Relaxed structures from a DFT study of P substituting for Al at the coincidence interface of RhAl(110) with O-terminated α-quartz SiO2(0001)

They can include metastable forms and reference structures, such as a clean host or a free molecule. Learned potentials proposed many of the starting structures, and made any amorphous part.

A periodic cell (Al60O72PRh61Si30), relaxed in r2SCAN with the first 38 atoms held:
224
Lattice="0 8.4245 0 -14.8926 0 0 0.5693 0.2004 23.4122" pbc="T T T"
Al -10.177 3.389 0.026
Al -4.3 7.672 0.021
Rh -2.67 1.131 0.125
Al -13.15 7.569 0.123
Rh -14.691 1.071 0.217
Rh -8.863 1.084 0.192
Rh -11.723 1.167 0.22
Rh -5.828 1.233 0.186
Rh -11.788 5.259 0.218
Rh -14.634 5.407 0.199
Rh -8.808 5.444 0.193
Rh -5.75 5.397 0.224
Rh -2.781 5.425 0.198
Si -7.641 7.001 20.704
Si -2.621 7.114 20.727
Si -10.2 2.523 20.787
Si -0.187 2.791 20.788
Si -5.125 2.963 20.756
Si -12.622 6.789 20.821
O -1.437 8.027 21.31
O -3.936 3.695 21.536
O -11.61 2.44 21.59
O -14.025 6.661 21.62
O -8.972 6.839 21.62
O -6.437 7.47 21.654
O -1.427 2.673 21.831
O -6.325 2.757 21.832
O -9.073 2.814 21.922
O -14.063 3.468 21.922
O -3.625 6.866 21.979
O -11.574 7.216 22.04
Al -0.347 7.653 22.608
Al -12.498 3.417 22.828
Al -9.851 7.687 22.899
Al -3.614 3.521 23.243
Al -6.742 3.625 23.315
Al -0.682 3.595 23.274
Al -6.664 7.776 23.361
Al -1.288 1.235 2.143
Al -7.28 1.255 2.135
Al -4.256 1.264 2.081
Rh -2.772 3.336 2.11
Rh -14.694 3.361 2.13
Al -7.256 5.479 2.131
Al -1.298 5.466 2.117
Al -10.231 1.245 2.174
Al -13.207 1.256 2.169
Rh -11.711 3.343 2.185
Rh -8.721 3.371 2.159
Rh -5.761 3.367 2.158
Al -13.201 5.445 2.195
Al -10.234 5.473 2.169
Al -4.265 5.463 2.154
Rh -14.706 7.537 2.19
Rh -11.687 7.562 2.185
Rh -8.734 7.577 2.187
Rh -5.759 7.592 2.162
Rh -2.79 7.591 2.162
Rh -2.785 1.267 4.246
Al -13.207 3.355 4.22
Al -10.233 3.366 4.224
Al -7.238 3.37 4.226
Al -4.269 3.357 4.194
Al -1.286 3.356 4.184
Rh -2.781 5.455 4.242
Al -13.203 7.567 4.213
Al -7.26 7.576 4.22
Al -4.259 7.577 4.205
Al -1.304 7.564 4.223
Rh -14.694 1.247 4.253
Rh -11.714 1.255 4.284
Rh -8.738 1.277 4.279
Rh -5.76 1.259 4.255
Rh -14.7 5.462 4.272
Rh -11.711 5.472 4.285
Rh -8.731 5.468 4.282
Rh -5.762 5.48 4.27
Al -10.211 7.571 4.25
Al -1.295 1.246 6.349
Al -4.272 1.251 6.349
Rh -14.696 3.357 6.311
Rh -11.714 3.373 6.343
Rh -8.742 3.389 6.349
Rh -5.763 3.381 6.34
Rh -2.79 3.359 6.3
Rh -14.689 7.572 6.32
Rh -11.717 7.575 6.346
Rh -5.766 7.559 6.335
Rh -2.792 7.567 6.309
Al -13.203 1.252 6.376
Al -10.235 1.261 6.379
Al -7.246 1.256 6.362
Al -13.208 5.468 6.382
Al -10.222 5.471 6.4
Al -7.247 5.475 6.409
Al -4.271 5.465 6.37
Al -1.3 5.465 6.365
Rh -8.732 7.566 6.353
Rh -14.684 1.239 8.426
Rh -5.752 1.231 8.383
Rh -2.776 1.221 8.381
Rh -11.719 1.27 8.432
Rh -8.751 1.255 8.368
Al -4.295 3.335 8.429
Al -1.3 3.336 8.377
Al -13.219 3.365 8.431
Al -7.259 3.369 8.415
Rh -2.803 5.466 8.385
Rh 0.199 5.472 8.415
Al -1.249 7.576 8.426
Al -10.225 3.354 8.486
Rh -11.712 5.461 8.457
Rh -8.74 5.473 8.53
Al -13.222 7.569 8.464
Al -10.236 7.59 8.457
Al -7.222 7.58 8.468
Al -4.335 7.571 8.454
Rh -5.752 5.454 8.571
Rh -2.853 3.425 10.346
Rh 0.105 3.407 10.339
Rh -2.761 7.457 10.349
Rh -8.655 3.116 10.414
Rh -11.756 3.275 10.4
Rh -11.757 7.556 10.386
Rh -8.679 7.706 10.411
Rh -5.858 3.052 10.454
Rh 0.172 7.424 10.487
Al -7.271 5.609 10.64
Rh -5.788 7.798 10.598
Al -13.324 1.239 10.713
Al -3.976 1.202 10.739
Rh -1.346 1.244 10.688
Al -10.182 5.494 10.695
Al -10.352 1.274 10.761
Al -13.211 5.424 10.769
Al -1.347 5.38 10.84
Al -4.275 5.526 10.824
P -7.286 1.254 11.054
O -7.133 4.655 12.146
O -9.94 0.37 12.248
O -12.586 4.49 12.183
O -13.44 1.487 12.439
O -10.289 5.635 12.446
O -4.072 1.414 12.576
Al -3.979 3.254 12.63
O -4.639 5.076 12.609
Al -1.777 7.464 12.564
O -7.567 1.383 12.684
O -1.454 5.639 12.708
O -5.486 7.608 12.849
O -0.217 7.977 13.073
Si -11.413 4.829 13.274
Si -8.828 0.557 13.397
Si -6.093 4.801 13.367
Si -4.506 0.181 13.557
Si -13.975 0.562 13.624
O -2.59 3.392 13.62
O -10.692 3.523 13.921
O -5.47 3.332 13.958
Si -1.638 4.607 13.968
O -8.196 7.614 13.951
O -2.998 7.822 14.001
O -12.738 8.134 14.247
O -0.235 4.014 14.496
O -12.132 5.593 14.506
O -9.47 1.337 14.647
O -6.802 5.491 14.635
O 0.252 1.411 14.829
O -4.938 0.953 14.922
O -2.302 5.525 15.131
Si -10.276 2.626 15.189
Si -7.716 6.733 15.204
Si -12.618 6.909 15.287
Si -5.361 2.443 15.377
Si -0.183 2.771 15.544
Si -2.763 7.009 15.486
O -11.616 2.241 16.006
O -6.816 2.442 16.016
O -9.057 6.315 16.011
O -14.06 6.708 16.005
O -1.637 2.574 16.212
O -9.271 3.343 16.242
O -4.191 6.985 16.172
O -6.768 7.517 16.249
O -4.243 3.1 16.332
O -11.533 7.221 16.435
O -1.607 7.703 16.357
O -14.018 3.145 16.692
Si -7.909 3.036 17.052
Si -10.085 6.975 17.085
Si -0.234 7.214 17.103
Si -5.438 7.348 17.144
Si -12.531 2.827 17.2
Si -2.861 2.939 17.186
O -9.582 8.422 17.584
O -7.381 4.427 17.65
O -11.938 4.206 17.78
O -5.167 0.326 17.886
O 0.31 8.485 17.936
O -2.548 4.313 17.977
O -0.527 5.986 18.104
O -5.544 6.152 18.211
O -3.005 1.746 18.255
O -8.087 1.99 18.263
O -12.585 1.736 18.388
O -10.196 6.026 18.394
Si -8.844 0.69 18.839
Si -6.447 4.977 18.848
Si -4.052 0.758 18.985
Si -11.109 4.848 19.002
Si -1.42 4.942 18.953
Si -13.602 0.686 19.057
O -5.534 3.785 19.418
O -0.46 3.774 19.542
O -3.298 7.844 19.455
O -7.818 8.069 19.494
O -10.197 3.737 19.713
O -12.702 7.95 19.718
O -9.893 1.15 19.989
O -7.351 5.554 20.041
O -12.145 5.427 20.116
O 0.431 1.426 20.21
O -4.716 1.477 20.247
O -2.101 5.681 20.198

A periodic cell (Al60O72PRh61Si30), relaxed in r2SCAN with the first 38 atoms held:
224
Lattice="0 8.4245 0 -14.8926 0 0 0.5693 0.2004 23.4122" pbc="T T T"
Al -10.177 3.389 0.026
Al -4.3 7.672 0.021
Rh -2.67 1.131 0.125
Al -13.15 7.569 0.123
Rh -14.691 1.071 0.217
Rh -8.863 1.084 0.192
Rh -11.723 1.167 0.22
Rh -5.828 1.233 0.186
Rh -11.788 5.259 0.218
Rh -14.634 5.407 0.199
Rh -8.808 5.444 0.193
Rh -5.75 5.397 0.224
Rh -2.781 5.425 0.198
Si -7.641 7.001 20.704
Si -2.621 7.114 20.727
Si -10.2 2.523 20.787
Si -0.187 2.791 20.788
Si -5.125 2.963 20.756
Si -12.622 6.789 20.821
O -1.437 8.027 21.31
O -3.936 3.695 21.536
O -11.61 2.44 21.59
O -14.025 6.661 21.62
O -8.972 6.839 21.62
O -6.437 7.47 21.654
O -1.427 2.673 21.831
O -6.325 2.757 21.832
O -9.073 2.814 21.922
O -14.063 3.468 21.922
O -3.625 6.866 21.979
O -11.574 7.216 22.04
Al -0.347 7.653 22.608
Al -12.498 3.417 22.828
Al -9.851 7.687 22.899
Al -3.614 3.521 23.243
Al -6.742 3.625 23.315
Al -0.682 3.595 23.274
Al -6.664 7.776 23.361
Al -1.289 1.238 2.144
Al -7.279 1.259 2.138
Al -4.258 1.268 2.084
Rh -2.772 3.339 2.113
Rh -14.695 3.362 2.129
Al -7.255 5.483 2.129
Al -1.299 5.47 2.116
Al -10.228 1.248 2.177
Al -13.205 1.258 2.171
Rh -11.709 3.345 2.186
Rh -8.72 3.373 2.161
Rh -5.76 3.37 2.158
Al -13.203 5.449 2.193
Al -10.233 5.477 2.168
Al -4.263 5.467 2.153
Rh -14.707 7.54 2.19
Rh -11.685 7.565 2.185
Rh -8.733 7.58 2.189
Rh -5.758 7.596 2.162
Rh -2.792 7.595 2.166
Al -13.208 3.355 4.215
Al -10.228 3.365 4.225
Al -7.234 3.371 4.228
Al -4.272 3.362 4.199
Al -1.286 3.361 4.184
Rh -2.782 5.461 4.243
Al -13.205 7.573 4.21
Al -7.255 7.588 4.221
Al -4.263 7.587 4.212
Al -1.303 7.569 4.225
Rh -14.694 1.251 4.256
Rh -11.711 1.257 4.289
Rh -8.734 1.281 4.287
Rh -5.76 1.267 4.259
Rh -2.785 1.273 4.25
Rh -14.701 5.466 4.27
Rh -11.711 5.477 4.283
Rh -8.729 5.474 4.282
Rh -5.761 5.488 4.266
Al -10.206 7.581 4.254
Al -1.296 1.252 6.35
Rh -14.693 3.361 6.313
Rh -11.717 3.352 6.335
Rh -5.767 3.376 6.347
Rh -2.788 3.367 6.301
Rh -14.686 7.579 6.323
Rh -11.719 7.598 6.346
Rh -5.771 7.593 6.341
Rh -2.789 7.576 6.312
Al -13.2 1.255 6.383
Al -10.217 1.267 6.415
Al -7.246 1.269 6.404
Al -4.281 1.263 6.364
Rh -8.735 3.367 6.352
Al -13.215 5.472 6.369
Al -10.223 5.474 6.366
Al -7.235 5.486 6.383
Al -4.27 5.477 6.366
Al -1.3 5.473 6.368
Rh -8.722 7.608 6.358
Rh -14.674 1.24 8.423
Rh -2.781 1.228 8.386
Al -1.295 3.341 8.371
Al -13.212 3.375 8.436
Al -10.239 3.366 8.43
Al -4.282 3.367 8.423
Rh -11.731 5.456 8.361
Rh -8.718 5.502 8.379
Rh -2.794 5.475 8.393
Rh 0.194 5.482 8.418
Al -10.238 7.589 8.408
Al -4.326 7.576 8.44
Al -1.243 7.585 8.429
Rh -11.716 1.248 8.521
Rh -5.765 1.259 8.467
Al -7.28 3.385 8.465
Rh -5.757 5.496 8.47
Al -13.21 7.556 8.486
Al -7.234 7.59 8.54
Rh -8.721 1.259 8.56
Rh 0.111 3.409 10.335
Rh -5.759 3.32 10.408
Rh -11.721 3.419 10.413
Rh -2.814 3.423 10.356
Rh -8.872 3.558 10.419
Rh -11.663 7.293 10.406
Rh -8.876 7.363 10.437
Rh -2.746 7.483 10.352
Rh 0.201 7.451 10.494
Rh -5.719 7.594 10.555
Al -4.098 1.226 10.689
Al -13.279 1.272 10.662
Al -10.271 1.34 10.672
Rh -1.355 1.254 10.685
Al -7.217 5.542 10.675
Al -7.207 1.283 10.829
Al -1.343 5.4 10.825
Al -13.291 5.411 10.851
Al -4.244 5.519 10.876
P -10.175 5.488 10.985
O -9.898 0.287 12.085
O -7.076 4.656 12.221
O -12.698 4.526 12.306
O -13.243 1.406 12.4
O -7.647 1.442 12.54
O -4.085 1.426 12.54
Al -3.963 3.259 12.647
O -10.345 5.595 12.617
Al -1.757 7.473 12.557
O -4.567 5.091 12.69
O -1.42 5.655 12.71
O -5.464 7.613 12.808
O -0.182 8.027 12.989
Si -8.787 0.562 13.268
Si -11.537 4.753 13.402
Si -6.036 4.819 13.425
Si -4.493 0.185 13.524
Si -13.897 0.545 13.576
O -2.536 3.373 13.593
O -10.789 3.436 13.942
O -8.16 7.62 13.876
O -5.43 3.336 13.995
Si -1.616 4.611 13.959
O -2.979 7.828 13.985
O -12.727 8.052 14.236
O -9.536 1.254 14.531
O -0.212 4.034 14.505
O -12.145 5.524 14.669
O -6.76 5.526 14.677
O 0.33 1.438 14.751
O -4.911 0.939 14.901
O -2.302 5.521 15.116
Si -10.274 2.527 15.172
Si -7.71 6.778 15.168
Si -5.321 2.422 15.389
Si -12.633 6.897 15.351
Si -0.136 2.763 15.516
Si -2.776 7.003 15.472
O -9.068 6.361 15.963
O -14.088 6.731 16.034
O -11.57 2.153 16.061
O -6.762 2.414 16.05
O -4.215 6.968 16.136
O -1.58 2.532 16.202
O -9.226 3.269 16.165
O -6.785 7.571 16.236
O -4.185 3.062 16.331
O -1.638 7.7 16.367
O -11.548 7.249 16.483
O -13.967 3.128 16.663
Si -7.891 3.015 17.039
Si -10.075 6.988 17.077
Si -0.264 7.237 17.127
Si -5.451 7.358 17.118
Si -12.497 2.804 17.211
Si -2.803 2.909 17.179
O -7.4 4.42 17.641
O -9.568 8.43 17.584
O -11.902 4.193 17.767
O -5.137 0.329 17.861
O 0.289 8.518 17.939
O -2.503 4.295 17.955
O -0.532 6.016 18.139
O -5.572 6.158 18.181
O -2.959 1.729 18.262
O -8.088 1.996 18.269
O -12.592 1.75 18.426
O -10.166 6.017 18.373
Si -8.839 0.694 18.843
Si -6.46 4.977 18.834
Si -4.035 0.757 18.975
Si -11.089 4.852 18.993
Si -1.414 4.943 18.961
Si -13.613 0.691 19.069
O -5.54 3.797 19.42
O -0.445 3.78 19.544
O -3.299 7.838 19.454
O -7.813 8.077 19.5
O -10.188 3.742 19.719
O -12.717 7.945 19.714
O -9.896 1.15 19.988
O -7.359 5.559 20.029
O -12.132 5.439 20.098
O 0.419 1.418 20.226
O -4.713 1.485 20.227
O -2.116 5.671 20.201

A periodic cell (Al60O72PRh61Si30), relaxed in r2SCAN with the first 38 atoms held:
224
Lattice="0 8.4245 0 -14.8926 0 0 0.5693 0.2004 23.4122" pbc="T T T"
Al -10.177 3.389 0.026
Al -4.3 7.672 0.021
Rh -2.67 1.131 0.125
Al -13.15 7.569 0.123
Rh -14.691 1.071 0.217
Rh -8.863 1.084 0.192
Rh -11.723 1.167 0.22
Rh -5.828 1.233 0.186
Rh -11.788 5.259 0.218
Rh -14.634 5.407 0.199
Rh -8.808 5.444 0.193
Rh -5.75 5.397 0.224
Rh -2.781 5.425 0.198
Si -7.641 7.001 20.704
Si -2.621 7.114 20.727
Si -10.2 2.523 20.787
Si -0.187 2.791 20.788
Si -5.125 2.963 20.756
Si -12.622 6.789 20.821
O -1.437 8.027 21.31
O -3.936 3.695 21.536
O -11.61 2.44 21.59
O -14.025 6.661 21.62
O -8.972 6.839 21.62
O -6.437 7.47 21.654
O -1.427 2.673 21.831
O -6.325 2.757 21.832
O -9.073 2.814 21.922
O -14.063 3.468 21.922
O -3.625 6.866 21.979
O -11.574 7.216 22.04
Al -0.347 7.653 22.608
Al -12.498 3.417 22.828
Al -9.851 7.687 22.899
Al -3.614 3.521 23.243
Al -6.742 3.625 23.315
Al -0.682 3.595 23.274
Al -6.664 7.776 23.361
Al -1.286 1.233 2.143
Al -7.275 1.253 2.139
Al -4.255 1.263 2.083
Rh -2.769 3.334 2.111
Rh -14.69 3.358 2.126
Al -7.25 5.477 2.13
Al -1.296 5.465 2.114
Al -10.223 1.241 2.175
Al -13.201 1.252 2.169
Rh -11.704 3.338 2.184
Rh -8.715 3.368 2.159
Rh -5.754 3.365 2.158
Al -13.198 5.443 2.191
Al -10.228 5.47 2.167
Al -4.263 5.462 2.153
Rh -14.702 7.535 2.188
Rh -11.679 7.559 2.182
Rh -8.727 7.574 2.187
Rh -5.755 7.592 2.163
Rh -2.79 7.591 2.164
Rh -14.687 1.244 4.248
Rh -2.78 1.266 4.249
Al -13.199 3.347 4.212
Al -10.218 3.356 4.22
Al -7.226 3.363 4.228
Al -4.264 3.355 4.201
Al -1.283 3.354 4.178
Rh -2.777 5.455 4.239
Al -13.195 7.564 4.208
Al -7.25 7.577 4.226
Al -4.256 7.578 4.213
Al -1.3 7.563 4.218
Rh -11.701 1.245 4.287
Rh -8.728 1.271 4.284
Rh -5.751 1.258 4.258
Rh -14.695 5.46 4.265
Rh -11.701 5.465 4.278
Rh -8.72 5.465 4.277
Rh -5.754 5.48 4.268
Al -10.197 7.569 4.252
Al -1.291 1.246 6.34
Rh -14.688 3.349 6.295
Rh -11.695 3.338 6.332
Rh -8.725 3.362 6.344
Rh -5.752 3.368 6.344
Rh -2.775 3.358 6.305
Rh -14.682 7.577 6.31
Rh -11.706 7.576 6.345
Rh -5.759 7.575 6.34
Rh -2.779 7.567 6.313
Al -13.185 1.243 6.37
Al -10.215 1.247 6.412
Al -7.231 1.252 6.39
Al -4.27 1.252 6.368
Al -13.197 5.46 6.352
Al -10.201 5.461 6.374
Al -7.236 5.472 6.397
Al -4.26 5.465 6.369
Al -1.302 5.463 6.353
Rh -8.72 7.581 6.359
Rh 0.192 5.47 8.346
Rh -14.67 1.245 8.41
Rh -2.755 1.216 8.388
Al -13.198 3.342 8.374
Al -1.264 3.338 8.401
Al -7.249 3.359 8.441
Al -4.26 3.35 8.431
Rh -11.698 5.439 8.357
Rh -8.715 5.478 8.441
Rh -2.785 5.462 8.396
Al -13.222 7.552 8.442
Al -4.304 7.564 8.447
Al -1.219 7.57 8.447
Rh -11.711 1.214 8.538
Rh -8.727 1.24 8.465
Rh -5.747 1.242 8.455
Al -10.212 3.362 8.457
Rh -5.746 5.48 8.478
Al -10.243 7.549 8.459
Al -7.217 7.582 8.526
Rh -8.735 3.326 10.395
Rh -5.737 3.279 10.409
Rh -2.773 3.38 10.364
Rh -11.771 3.466 10.377
Rh -14.636 3.588 10.37
Rh -11.835 7.277 10.412
Rh -8.801 7.486 10.409
Rh -2.707 7.488 10.36
Rh -14.632 7.214 10.54
Al -13.358 1.218 10.627
Al -10.265 1.292 10.645
Rh -5.69 7.589 10.555
Al -4.073 1.208 10.698
Rh -1.24 1.242 10.659
Al -7.249 5.543 10.65
Al -7.188 1.235 10.872
Al -10.127 5.415 10.89
Al -1.439 5.365 10.887
Al -4.255 5.493 10.853
P -13.121 5.34 10.992
O -9.906 0.311 12.095
O -7.081 4.627 12.18
O -13.251 1.411 12.363
O -4.067 1.423 12.546
O -7.631 1.45 12.579
Al -3.965 3.262 12.647
O -12.911 4.837 12.55
O -10.409 5.63 12.616
Al -1.758 7.47 12.577
O -4.588 5.088 12.675
O -1.439 5.654 12.749
O -5.462 7.615 12.804
O -0.175 8.03 12.977
Si -8.805 0.589 13.28
Si -6.061 4.811 13.404
Si -4.497 0.187 13.529
Si -11.522 4.888 13.483
Si -13.893 0.556 13.561
O -2.559 3.382 13.626
O -10.909 3.461 13.943
O -8.185 7.649 13.897
O -5.445 3.338 13.989
Si -1.636 4.612 14
O -2.982 7.83 13.999
O -12.725 8.069 14.233
O -9.571 1.304 14.517
O -0.229 4.041 14.54
O -6.809 5.523 14.64
O 0.327 1.453 14.729
O -12.059 5.576 14.83
O -4.932 0.941 14.9
Si -10.319 2.569 15.159
O -2.315 5.527 15.155
Si -7.747 6.775 15.167
Si -5.342 2.426 15.384
Si -12.627 6.964 15.405
Si -0.15 2.755 15.528
Si -2.792 7.012 15.491
O -6.788 2.423 16.038
O -9.114 6.374 15.958
O -14.099 6.784 16.044
O -11.582 2.159 16.08
O -9.251 3.304 16.145
O -4.237 6.978 16.137
O -1.598 2.51 16.203
O -6.809 7.541 16.245
O -4.204 3.06 16.331
O -1.66 7.716 16.389
O -11.574 7.371 16.551
O -13.99 3.106 16.685
Si -7.917 3.035 17.022
Si -10.094 7.017 17.089
Si -0.283 7.254 17.144
Si -5.472 7.351 17.125
Si -12.512 2.805 17.227
Si -2.82 2.9 17.177
O -7.408 4.433 17.628
O -9.531 8.436 17.589
O -11.926 4.198 17.781
O -5.162 0.322 17.872
O -2.509 4.283 17.956
O 0.263 8.529 17.967
O -0.541 6.012 18.133
O -5.57 6.151 18.189
O -2.98 1.721 18.259
O -8.102 2.024 18.264
O -12.597 1.752 18.443
O -10.188 6.027 18.372
Si -8.823 0.709 18.849
Si -6.469 4.973 18.83
Si -4.051 0.75 18.977
Si -11.098 4.854 18.997
Si -1.42 4.937 18.958
Si -13.617 0.691 19.082
O -5.552 3.792 19.42
O -0.448 3.775 19.542
O -3.306 7.835 19.456
O -7.798 8.096 19.514
O -10.191 3.743 19.718
O -12.717 7.941 19.713
O -9.89 1.151 19.991
O -7.369 5.561 20.023
O -12.135 5.434 20.11
O 0.424 1.414 20.247
O -4.717 1.482 20.233
O -2.117 5.67 20.199

A periodic cell (Al60O72PRh61Si30), relaxed in r2SCAN with the first 38 atoms held:
224
Lattice="0 8.4245 0 -14.8926 0 0 0.5693 0.2004 23.4122" pbc="T T T"
Al -10.177 3.389 0.026
Al -4.3 7.672 0.021
Rh -2.67 1.131 0.125
Al -13.15 7.569 0.123
Rh -14.691 1.071 0.217
Rh -8.863 1.084 0.192
Rh -11.723 1.167 0.22
Rh -5.828 1.233 0.186
Rh -11.788 5.259 0.218
Rh -14.634 5.407 0.199
Rh -8.808 5.444 0.193
Rh -5.75 5.397 0.224
Rh -2.781 5.425 0.198
Si -7.641 7.001 20.704
Si -2.621 7.114 20.727
Si -10.2 2.523 20.787
Si -0.187 2.791 20.788
Si -5.125 2.963 20.756
Si -12.622 6.789 20.821
O -1.437 8.027 21.31
O -3.936 3.695 21.536
O -11.61 2.44 21.59
O -14.025 6.661 21.62
O -8.972 6.839 21.62
O -6.437 7.47 21.654
O -1.427 2.673 21.831
O -6.325 2.757 21.832
O -9.073 2.814 21.922
O -14.063 3.468 21.922
O -3.625 6.866 21.979
O -11.574 7.216 22.04
Al -0.347 7.653 22.608
Al -12.498 3.417 22.828
Al -9.851 7.687 22.899
Al -3.614 3.521 23.243
Al -6.742 3.625 23.315
Al -0.682 3.595 23.274
Al -6.664 7.776 23.361
Al -1.289 1.229 2.143
Al -7.276 1.25 2.134
Al -4.254 1.26 2.082
Rh -2.77 3.331 2.111
Rh -14.693 3.356 2.128
Al -7.254 5.473 2.129
Al -1.296 5.46 2.117
Al -13.206 1.249 2.168
Al -10.228 1.239 2.173
Rh -11.708 3.336 2.185
Rh -8.718 3.365 2.157
Rh -5.757 3.363 2.156
Al -13.2 5.438 2.194
Al -10.232 5.465 2.168
Al -4.263 5.458 2.153
Rh -14.705 7.53 2.189
Rh -11.684 7.555 2.183
Rh -8.732 7.57 2.184
Rh -5.756 7.588 2.16
Rh -2.789 7.586 2.164
Rh -2.782 1.26 4.25
Al -13.206 3.346 4.216
Al -4.269 3.35 4.198
Al -1.282 3.348 4.186
Al -10.227 3.355 4.224
Al -7.231 3.36 4.225
Rh -2.778 5.448 4.241
Al -13.203 7.555 4.208
Al -10.205 7.559 4.247
Al -7.253 7.568 4.215
Al -4.256 7.573 4.208
Al -1.3 7.556 4.224
Rh -14.692 1.238 4.252
Rh -11.71 1.244 4.283
Rh -8.731 1.266 4.274
Rh -5.755 1.253 4.253
Rh -14.698 5.453 4.274
Rh -11.709 5.458 4.283
Rh -8.726 5.456 4.278
Rh -5.757 5.474 4.266
Rh -14.687 3.345 6.315
Rh -2.783 3.348 6.3
Rh -11.713 3.37 6.341
Rh -8.732 3.373 6.345
Rh -5.761 3.365 6.344
Rh -11.717 7.544 6.336
Rh -8.721 7.547 6.346
Rh -14.683 7.558 6.323
Rh -5.763 7.565 6.33
Rh -2.784 7.559 6.312
Al -13.206 1.239 6.362
Al -10.218 1.244 6.361
Al -7.23 1.247 6.37
Al -4.277 1.245 6.365
Al -1.29 1.235 6.352
Al -13.2 5.453 6.388
Al -10.221 5.455 6.398
Al -7.243 5.462 6.398
Al -4.264 5.456 6.363
Al -1.297 5.453 6.366
Rh -14.678 1.225 8.422
Rh -11.715 1.241 8.354
Rh -8.725 1.235 8.355
Rh -5.75 1.237 8.448
Rh -2.773 1.21 8.39
Al -10.233 3.343 8.437
Al -4.271 3.343 8.429
Al -1.294 3.325 8.374
Rh -14.679 5.454 8.414
Rh -2.791 5.455 8.39
Al -10.233 7.548 8.397
Al -4.32 7.556 8.436
Al -1.236 7.563 8.431
Al -13.197 3.333 8.457
Al -7.268 3.334 8.458
Rh -11.715 5.438 8.546
Rh -8.729 5.446 8.527
Rh -5.765 5.471 8.476
Al -13.202 7.561 8.474
Al -7.219 7.59 8.493
Rh 0.11 3.398 10.339
Rh -2.747 7.455 10.348
Rh -11.665 3.053 10.43
Rh -8.82 3.086 10.408
Rh -5.76 3.266 10.412
Rh -2.804 3.405 10.366
Rh -8.781 7.729 10.381
Rh -11.654 7.769 10.398
Rh 0.217 7.396 10.482
Al -7.259 5.554 10.62
Rh -5.721 7.593 10.55
Al -4.076 1.201 10.7
Rh -1.34 1.222 10.682
Al -13.18 5.375 10.727
Al -10.175 5.472 10.652
Al -13.429 1.218 10.764
Al -1.34 5.385 10.834
Al -4.261 5.495 10.843
P -10.226 1.19 10.904
Al -7.116 1.235 11.024
O -12.535 4.47 12.142
O -7.141 4.67 12.163
O -10.317 5.714 12.39
O -10.084 0.628 12.45
O -4.11 1.417 12.549
O -13.489 1.519 12.481
Al -4.03 3.252 12.641
O -4.629 5.087 12.649
Al -1.774 7.477 12.566
O -7.606 1.478 12.713
O -1.455 5.646 12.698
O -5.51 7.619 12.818
O -0.231 7.975 13.133
Si -11.397 4.867 13.25
Si -6.103 4.83 13.376
Si -4.533 0.187 13.541
Si -8.784 0.712 13.484
O -2.587 3.377 13.558
Si -14 0.58 13.666
O -10.622 3.605 13.927
Si -1.661 4.603 13.946
O -5.491 3.354 13.976
O -8.252 7.688 13.962
O -3.025 7.828 13.988
O -12.746 8.169 14.275
O -0.262 4.021 14.501
O -12.15 5.625 14.464
O -6.822 5.547 14.623
O -9.442 1.412 14.776
O -4.973 0.963 14.903
O 0.23 1.42 14.878
O -2.359 5.51 15.099
Si -10.284 2.71 15.227
Si -7.743 6.783 15.192
Si -12.632 6.92 15.285
Si -5.405 2.446 15.381
Si -2.794 7.001 15.467
Si -0.22 2.789 15.561
O -11.67 2.334 15.968
O -6.866 2.456 16.009
O -9.072 6.334 16.003
O -14.073 6.703 15.998
O -1.688 2.592 16.197
O -4.222 6.993 16.154
O -9.319 3.418 16.324
O -6.793 7.549 16.253
O -1.629 7.678 16.341
O -4.289 3.088 16.351
O -11.551 7.205 16.443
O -14.074 3.174 16.724
Si -7.934 3.054 17.073
Si -10.098 6.975 17.087
Si -0.254 7.201 17.094
Si -5.458 7.361 17.138
Si -12.576 2.852 17.2
Si -2.898 2.943 17.192
O -9.605 8.421 17.597
O -7.372 4.433 17.663
O -11.984 4.217 17.809
O -5.171 0.335 17.884
O 0.281 8.469 17.94
O -2.576 4.313 17.985
O -0.544 5.97 18.09
O -5.552 6.167 18.21
O -12.603 1.716 18.347
O -3.011 1.746 18.261
O -8.098 1.99 18.269
O -10.2 6.015 18.39
Si -8.853 0.687 18.843
Si -6.439 4.985 18.854
Si -13.615 0.677 19.044
Si -4.058 0.756 18.987
Si -11.116 4.846 19.007
Si -1.435 4.935 18.951
O -5.522 3.794 19.42
O -0.472 3.77 19.542
O -3.303 7.843 19.457
O -7.822 8.065 19.491
O -10.199 3.729 19.705
O -12.711 7.943 19.709
O -9.896 1.144 19.999
O -12.135 5.424 20.135
O -7.344 5.552 20.051
O 0.436 1.431 20.203
O -4.723 1.475 20.25
O -2.101 5.681 20.2
